Relaxed structures: Sr0.5Pb0.5Sn0.5Ti0.5O3/Ba0.5Sr0.5TiO3 on K0.5Ag0.5NbO3(001)

Each layer is strained to the substrate's lattice, and an alloy is one ordered cell. In a superlattice, the layers' middles were held while the interfaces relaxed.

A superlattice of the two layers (Ba5O72Pb6Sn6Sr13Ti18), relaxed in r2SCAN:
120
Lattice="5.603 0 0 0 5.603 0 -0.0301 -0.1572 47.8611" pbc="T T T"
O 4.191 1.354 0.002
O 2.786 2.8 1.949
Ba 2.801 0.036 1.957
Sr 0.012 2.888 1.964
O 0.005 5.555 1.955
Ti 0.003 0.101 3.923
O 1.366 1.389 3.929
O 4.23 1.388 3.922
Ti 2.804 2.892 3.933
O 1.386 4.141 3.938
O 4.209 4.141 3.932
O -0.003 -0.017 5.907
Ba 2.802 0.018 5.912
Sr 0.002 2.838 5.918
O 2.802 2.791 5.909
Ti 0 0 7.883
O 1.379 1.422 7.882
O 4.224 1.423 7.883
Ti 2.801 2.801 7.883
O 1.379 4.18 7.882
O 4.224 4.181 7.883
O 0 0 9.853
Ba 2.802 0 9.853
Sr 0 2.802 9.853
O 2.801 2.802 9.853
Ti 0 0 11.824
O 1.379 1.422 11.824
O 4.224 1.423 11.823
Ti 2.802 2.801 11.824
O 1.379 4.18 11.824
O 4.224 4.181 11.824
O 0 0 13.794
Ba 2.801 0 13.794
Sr 0 2.801 13.794
O 2.802 2.801 13.794
O 1.38 1.46 15.771
O 4.212 1.462 15.785
Ti 2.814 2.727 15.781
O 1.369 4.221 15.763
O 4.231 4.215 15.773
Ti 0.014 5.518 15.769
O 0.005 0 17.75
Ba 2.824 -0.017 17.749
Sr 0.042 2.765 17.733
O 2.76 2.824 17.744
Ti 0.087 -0.006 19.721
O 1.378 1.388 19.738
O 4.202 1.449 19.685
Ti 2.9 2.79 19.741
O 4.158 4.203 19.745
O 1.341 4.189 19.779
Sr 2.843 0.004 21.647
O 5.511 0.053 21.645
Sr 0.049 2.804 21.635
O 2.825 2.735 21.687
O 4.357 3.958 23.648
O 1.633 4.365 23.555
Sn -0.002 -0.007 23.688
O 1.227 1.62 23.652
Ti 2.805 2.793 23.66
O 3.946 1.209 23.756
O 2.675 2.874 25.648
Sr 2.795 -0.025 25.698
Pb 0.051 2.83 25.674
O 0.085 5.451 25.735
O 4.403 1.505 27.571
Ti -0.014 -0.033 27.718
O 1.567 1.127 27.714
Sn 2.795 2.767 27.708
O 4.016 4.41 27.707
O 1.186 4.03 27.849
Sr 2.79 -0.039 29.719
O 5.481 0.076 29.688
Pb 5.555 2.712 29.735
O 2.924 2.653 29.771
O 1.628 4.315 31.612
Sn -0.012 -0.06 31.748
O 1.241 1.555 31.725
Ti 2.79 2.741 31.748
O 4.339 3.927 31.771
O 3.952 1.167 31.884
O 2.648 2.831 33.719
Sr 2.785 -0.078 33.774
Pb 0.025 2.776 33.753
O 0.109 5.403 33.804
O 4.383 1.445 35.621
Ti -0.016 -0.085 35.776
O 1.552 1.084 35.791
Sn 2.785 2.717 35.776
O 4.018 4.349 35.761
O 1.187 3.988 35.931
O 5.462 0.031 37.748
Sr 2.785 -0.092 37.778
O 2.923 2.602 37.834
Pb 5.546 2.658 37.8
O 1.62 4.266 39.694
Sn -0.022 -0.106 39.811
O 1.223 1.513 39.784
Ti 2.787 2.681 39.807
O 4.333 3.87 39.831
O 3.926 1.101 39.927
Pb 0.038 2.775 41.836
O 2.657 2.752 41.788
Sr 2.787 5.461 41.844
O 0.072 5.337 41.873
O 4.357 1.348 43.765
Sn 2.785 2.659 43.847
Ti -0.019 -0.1 43.86
O 1.55 1.004 43.854
O 1.16 3.896 43.94
O 4.013 4.276 43.863
Sr 2.789 -0.098 45.887
O 2.777 2.579 45.9
Pb 0.023 2.852 45.911
O 5.547 5.41 45.861
Ti -0.028 -0.021 47.823
Ti 2.792 2.737 47.84
O 1.377 4.012 47.796
O 4.172 3.997 47.836
O 1.345 1.219 47.85
